Relaxed point defects in GeSb4Se8 (F-43m)

Each is one defect in a periodic cell, named by the atoms that it adds and removes. Nearby atoms may have rearranged, and its site needn't be the most stable one. Unless it was free, the lattice is the bulk crystal's, which may come from another functional.

Se in place of one Ge atom (Ge3Sb16Se33, charge +1, atomic moments summing to 0.7 μB), loosely relaxed in r2SCAN+rVV10:
52
Lattice="0 11.5041 0 -11.5041 0 0 0 0 11.5041" pbc="T T T"
Se 0.001 0.01 0.016
Se -10.054 1.446 1.391
Sb -7.073 1.391 1.358
Se -4.332 1.365 1.378
Se -1.358 4.334 1.356
Sb -10.112 4.432 1.355
Se -7.079 4.421 1.381
Se -4.393 7.109 1.404
Sb -1.383 7.099 1.384
Se -10.137 7.172 1.379
Se -7.171 10.144 1.36
Sb -4.406 10.12 1.385
Se -1.463 10.042 1.478
Se -1.386 1.36 4.349
Sb -10.149 1.356 4.4
Se -7.131 1.359 4.38
Se -4.373 4.346 4.37
Se -10.146 4.375 4.375
Sb -7.111 4.394 4.393
Se -7.161 7.133 4.37
Sb -4.43 7.077 4.425
Se -1.41 7.106 4.394
Se -10.146 10.119 4.355
Se -4.402 10.096 4.394
Sb -1.391 10.117 4.406
Ge -5.742 0.005 5.733
Ge -11.499 5.763 5.73
Se -10.124 1.382 7.129
Se -4.388 1.356 7.125
Sb -1.367 1.385 7.09
Se -7.156 4.35 7.148
Sb -4.4 4.392 7.109
Se -1.386 4.411 7.073
Se -10.151 7.117 7.126
Sb -7.114 7.105 7.11
Sb -10.122 10.138 7.092
Se -7.094 10.122 7.081
Se -4.374 7.132 7.156
Se -1.368 10.141 7.175
Se -7.118 1.392 10.113
Sb -4.39 1.354 10.143
Se -1.375 1.436 10.053
Se -10.109 4.394 10.109
Se -4.378 4.376 10.143
Sb -1.356 4.429 10.11
Sb -10.149 7.119 10.145
Se -7.127 7.122 10.144
Se -1.383 7.168 10.138
Se -10.076 10.134 10.072
Sb -7.083 10.146 10.115
Se -4.344 10.118 10.139
Ge -5.732 5.769 11.494

Sb in place of one Se atom (Ge4Sb17Se31, charge -1), loosely relaxed in r2SCAN+rVV10:
52
Lattice="0 11.5041 0 -11.5041 0 0 0 0 11.5041" pbc="T T T"
Ge -11.492 0.011 0.013
Se -7.111 4.398 1.315
Se -4.413 7.097 1.322
Sb -1.398 7.081 1.348
Sb -4.424 10.108 1.338
Se -1.365 10.137 1.349
Se -10.144 1.36 1.399
Sb -7.089 1.383 1.359
Se -4.364 1.368 1.36
Se -1.395 4.34 1.38
Sb -10.123 4.415 1.365
Se -10.139 7.14 1.365
Se -7.164 10.111 1.374
Se -1.371 7.069 4.342
Se -4.433 10.126 4.336
Sb -10.162 1.342 4.44
Se -7.152 1.367 4.382
Se -1.416 1.356 4.363
Se -10.132 4.35 4.388
Se -4.319 4.418 4.378
Sb -7.028 4.472 4.447
Se -7.078 7.182 4.377
Se -10.148 10.086 4.363
Sb -1.382 10.121 4.362
Sb -4.321 7.175 4.462
Ge -0.001 5.731 5.738
Ge -5.77 11.497 5.73
Se -4.425 1.32 7.123
Sb -1.422 1.318 7.095
Se -1.328 4.312 7.089
Se -10.181 7.079 7.128
Sb -6.999 7.211 7.15
Sb -10.185 10.083 7.094
Se -1.435 10.067 7.126
Se -7.19 10.174 7.084
Se -10.165 1.34 7.157
Se -7.081 4.422 7.15
Sb -4.293 4.499 7.15
Sb -4.138 7.366 7.313
Sb -4.423 1.339 10.111
Se -7.15 1.39 10.104
Se -4.399 4.336 10.113
Se -10.119 4.355 10.111
Sb -1.36 4.365 10.131
Sb -10.168 7.082 10.113
Se -7.17 7.108 10.113
Se -1.39 7.111 10.115
Se -10.161 10.115 10.149
Sb -7.138 10.147 10.127
Se -4.392 10.117 10.106
Se -1.389 1.341 10.151
Ge -5.749 5.757 11.441

Sb in place of one Ge atom (Ge3Sb17Se32, charge -1), loosely relaxed in r2SCAN+rVV10:
52
Lattice="0 11.5041 0 -11.5041 0 0 0 0 11.5041" pbc="T T T"
Ge -5.741 5.764 0.019
Se -4.305 1.419 1.311
Se -10.089 7.194 1.317
Sb -1.29 7.183 1.292
Sb -4.32 10.219 1.287
Se -1.268 10.234 1.27
Sb -7.118 1.352 1.387
Sb -10.151 4.383 1.389
Se -7.115 4.389 1.365
Se -1.407 4.409 1.404
Se -4.38 7.126 1.376
Se -7.093 10.097 1.404
Se -9.999 1.495 1.807
Se -1.317 1.416 4.303
Se -10.088 10.186 4.313
Sb -1.288 10.218 4.317
Se -7.115 1.373 4.422
Se -10.131 4.39 4.422
Sb -7.106 4.397 4.395
Se -4.366 4.371 4.366
Se -7.134 7.137 4.367
Sb -4.384 7.122 4.38
Se -1.375 7.126 4.378
Se -4.379 10.129 4.376
Sb -10.105 1.399 4.561
Ge -0.019 5.764 5.74
Ge -5.741 11.484 5.74
Se -4.421 1.375 7.109
Sb -1.39 1.353 7.121
Se -7.145 4.359 7.144
Sb -4.393 4.4 7.106
Se -1.366 4.39 7.115
Se -10.131 7.083 7.113
Sb -7.106 7.11 7.108
Se -4.366 7.139 7.132
Sb -10.158 10.118 7.127
Se -7.116 10.138 7.115
Se -1.411 10.098 7.093
Se -10.195 1.312 7.451
Se -1.808 1.501 9.991
Se -10.006 9.704 10.005
Sb -4.56 1.407 10.095
Se -4.42 4.394 10.129
Sb -1.389 4.382 10.148
Sb -10.104 6.949 10.103
Se -7.114 7.084 10.131
Se -1.317 7.194 10.09
Sb -7.124 10.119 10.147
Se -4.313 10.19 10.085
Se -7.448 1.313 10.192
Se -10.193 4.064 10.193
Sb -11.28 0.227 11.282

Ge in place of one Se atom (Ge5Sb16Se31, charge -2), loosely relaxed in r2SCAN+rVV10:
52
Lattice="0 11.5041 0 -11.5041 0 0 0 0 11.5041" pbc="T T T"
Ge -11.405 0.094 0.035
Ge -5.749 5.749 0.039
Sb -7.321 1.313 1.33
Se -4.187 1.387 1.348
Sb -10.197 4.168 1.332
Sb -1.253 7.16 1.345
Sb -4.335 10.243 1.337
Se -1.328 10.168 1.326
Se -1.407 4.342 1.382
Se -7.12 4.388 1.382
Se -4.386 7.111 1.385
Se -10.112 7.307 1.357
Se -7.152 10.101 1.376
Ge -10.035 1.461 1.498
Sb -10.199 1.303 4.195
Se -1.392 1.381 4.325
Se -10.12 10.108 4.326
Sb -1.343 10.159 4.346
Se -7.171 1.374 4.395
Se -10.127 4.331 4.404
Sb -7.129 4.376 4.361
Se -4.368 4.354 4.355
Se -7.147 7.135 4.357
Sb -4.407 7.094 4.376
Se -1.368 7.104 4.382
Se -4.398 10.131 4.374
Ge -5.753 0.033 5.718
Ge -11.465 5.749 5.727
Se -4.413 1.369 7.104
Sb -1.278 1.364 7.135
Se -7.15 4.353 7.139
Sb -4.4 4.373 7.1
Se -1.35 4.397 7.093
Se -10.13 7.089 7.114
Sb -7.128 7.103 7.101
Se -4.371 7.129 7.127
Se -1.389 10.113 7.118
Sb -10.137 10.222 7.135
Se -7.105 10.152 7.086
Se -10.139 1.362 7.271
Se -1.383 1.321 10.111
Se -7.165 1.383 10.123
Se -10.118 4.333 10.128
Sb -1.343 4.374 10.142
Se -1.368 7.131 10.11
Se -10.178 10.114 10.111
Se -4.369 10.13 10.102
Sb -7.13 10.159 10.139
Sb -4.369 1.37 10.221
Se -4.403 4.376 10.152
Sb -10.127 7.129 10.235
Se -7.123 7.098 10.154

Ge in place of one Se atom (Ge5Sb16Se31, charge -1, atomic moments summing to 0.6 μB), relaxed in r2SCAN+rVV10:
52
Lattice="0 11.5041 0 -11.5041 0 0 0 0 11.5041" pbc="T T T"
Ge -5.759 5.743 0.003
Ge -11.411 0.088 0.085
Sb -7.201 1.357 1.295
Se -4.245 1.371 1.348
Sb -10.145 4.294 1.297
Se -7.152 4.35 1.33
Sb -1.309 7.144 1.345
Se -1.357 10.142 1.337
Sb -4.355 10.192 1.341
Se -1.374 4.342 1.371
Se -4.408 7.092 1.385
Se -10.13 7.253 1.353
Se -7.158 10.127 1.368
Ge -9.993 1.503 1.513
Sb -10.175 1.324 4.253
Se -7.135 1.376 4.34
Se -10.123 4.366 4.345
Se -1.385 1.379 4.359
Sb -7.13 4.372 4.386
Se -4.368 4.362 4.361
Se -7.139 7.134 4.362
Sb -4.4 7.099 4.396
Se -1.375 7.1 4.383
Se -10.121 10.116 4.359
Se -4.401 10.125 4.38
Sb -1.352 10.148 4.387
Ge -5.763 0.028 5.714
Ge -11.472 5.738 5.718
Se -4.418 1.367 7.101
Se -7.147 4.354 7.133
Sb -4.388 4.375 7.096
Se -1.337 4.374 7.085
Se -10.133 7.084 7.106
Sb -7.127 7.114 7.096
Se -4.369 7.132 7.129
Se -1.394 10.108 7.138
Se -7.127 10.163 7.082
Sb -1.282 1.36 7.153
Sb -10.141 10.218 7.153
Se -10.145 1.356 7.321
Se -7.134 1.384 10.1
Se -10.117 4.365 10.103
Sb -1.351 4.373 10.133
Se -1.392 7.129 10.108
Se -4.37 10.107 10.103
Sb -7.127 10.15 10.131
Sb -4.347 1.336 10.169
Se -1.379 1.327 10.163
Se -4.401 4.353 10.153
Se -7.148 7.101 10.153
Sb -10.164 7.152 10.174
Se -10.171 10.12 10.164

Ge in place of one Sb atom (Ge9Sb31Se64, charge -1), relaxed in r2SCAN+rVV10:
104
Lattice="-11.5041 0 11.5041 0 11.5041 11.5041 -11.5041 11.5041 0" pbc="T T T"
Ge -11.493 11.502 0.01
Sb -7.11 4.393 4.393
Se -4.369 4.357 4.359
Se -7.149 7.135 4.358
Sb -4.4 7.098 4.39
Sb -12.855 10.15 4.399
Se -10.11 10.129 4.373
Se -12.88 12.896 4.368
Sb -10.114 12.887 4.413
Ge -5.777 11.49 5.726
Ge -11.506 17.217 5.729
Se -7.146 4.358 7.135
Sb -4.401 4.386 7.102
Se -10.147 7.117 7.115
Sb -7.118 7.101 7.108
Se -4.368 7.13 7.14
Se -12.892 10.115 7.137
Sb -10.146 10.147 7.102
Se -7.137 10.137 7.118
Se -15.894 12.867 7.115
Sb -12.859 12.861 7.104
Se -12.89 15.884 7.118
Se -10.108 12.893 7.155
Se -10.109 4.371 10.132
Se -12.898 7.135 10.112
Se -7.125 7.104 10.14
Se -15.871 10.113 10.115
Sb -7.102 10.145 10.147
Se -4.366 10.121 10.125
Se -10.126 10.151 10.136
Se -18.64 12.896 10.128
Sb -15.905 12.857 10.15
Se -7.141 12.888 10.111
Sb -4.397 12.867 10.145
Se -15.893 15.881 10.119
Sb -12.86 15.903 10.148
Se -10.117 15.871 10.117
Se -12.89 18.641 10.12
Sb -10.137 18.607 10.146
Sb -12.855 4.397 10.151
Sb -10.147 7.099 10.151
Sb -18.608 10.15 10.15
Se -12.857 12.871 10.151
Ge -11.498 11.497 11.51
Ge -17.282 17.216 11.504
Ge -5.754 17.242 11.497
Se -15.901 18.612 12.83
Se -12.877 4.372 12.898
Sb -10.116 4.407 12.891
Se -15.897 7.116 12.866
Sb -12.86 7.101 12.863
Se -10.109 7.146 12.901
Se -18.633 10.13 12.897
Sb -15.903 10.146 12.859
Se -7.135 10.115 12.891
Sb -4.396 10.141 12.872
Se -12.872 10.152 12.883
Se -21.637 12.878 12.878
Sb -18.597 12.89 12.895
Se -15.855 12.892 12.9
Se -10.138 12.875 12.873
Sb -7.104 12.86 12.863
Se -4.358 12.882 12.892
Se -12.891 15.873 12.892
Sb -10.146 15.904 12.861
Se -7.13 15.892 12.878
Sb -12.866 18.611 12.874
Se -10.118 18.644 12.893
Se -12.874 21.655 12.882
Se -18.608 15.914 12.958
Se -15.943 15.835 15.834
Se -18.682 18.573 15.833
Se -12.871 7.105 15.886
Se -15.889 10.135 15.869
Sb -12.859 10.146 15.904
Se -10.116 10.115 15.872
Se -18.595 12.943 15.917
Se -12.897 12.89 15.868
Sb -10.146 12.858 15.905
Se -7.115 12.867 15.893
Se -21.558 15.913 15.905
Ge -18.605 15.905 15.909
Se -10.133 15.891 15.878
Sb -15.976 18.534 15.859
Se -12.867 18.616 15.893
Se -15.883 21.646 15.881
Ge -11.513 17.243 17.256
Ge -17.256 22.99 17.256
Sb -15.976 15.856 18.536
Sb -18.654 18.536 18.539
Se -12.882 10.124 18.641
Sb -10.134 10.143 18.609
Se -15.9 12.831 18.613
Sb -12.864 12.872 18.613
Se -18.679 15.836 18.572
Se -12.884 15.897 18.629
Se -21.686 18.615 18.616
Se -15.909 18.595 18.605
Se -18.631 21.648 18.63
Se -10.116 12.885 18.65
Se -15.885 15.894 21.628
Se -18.621 18.615 21.647
Se -21.631 21.653 21.638
Se -12.859 12.87 21.654
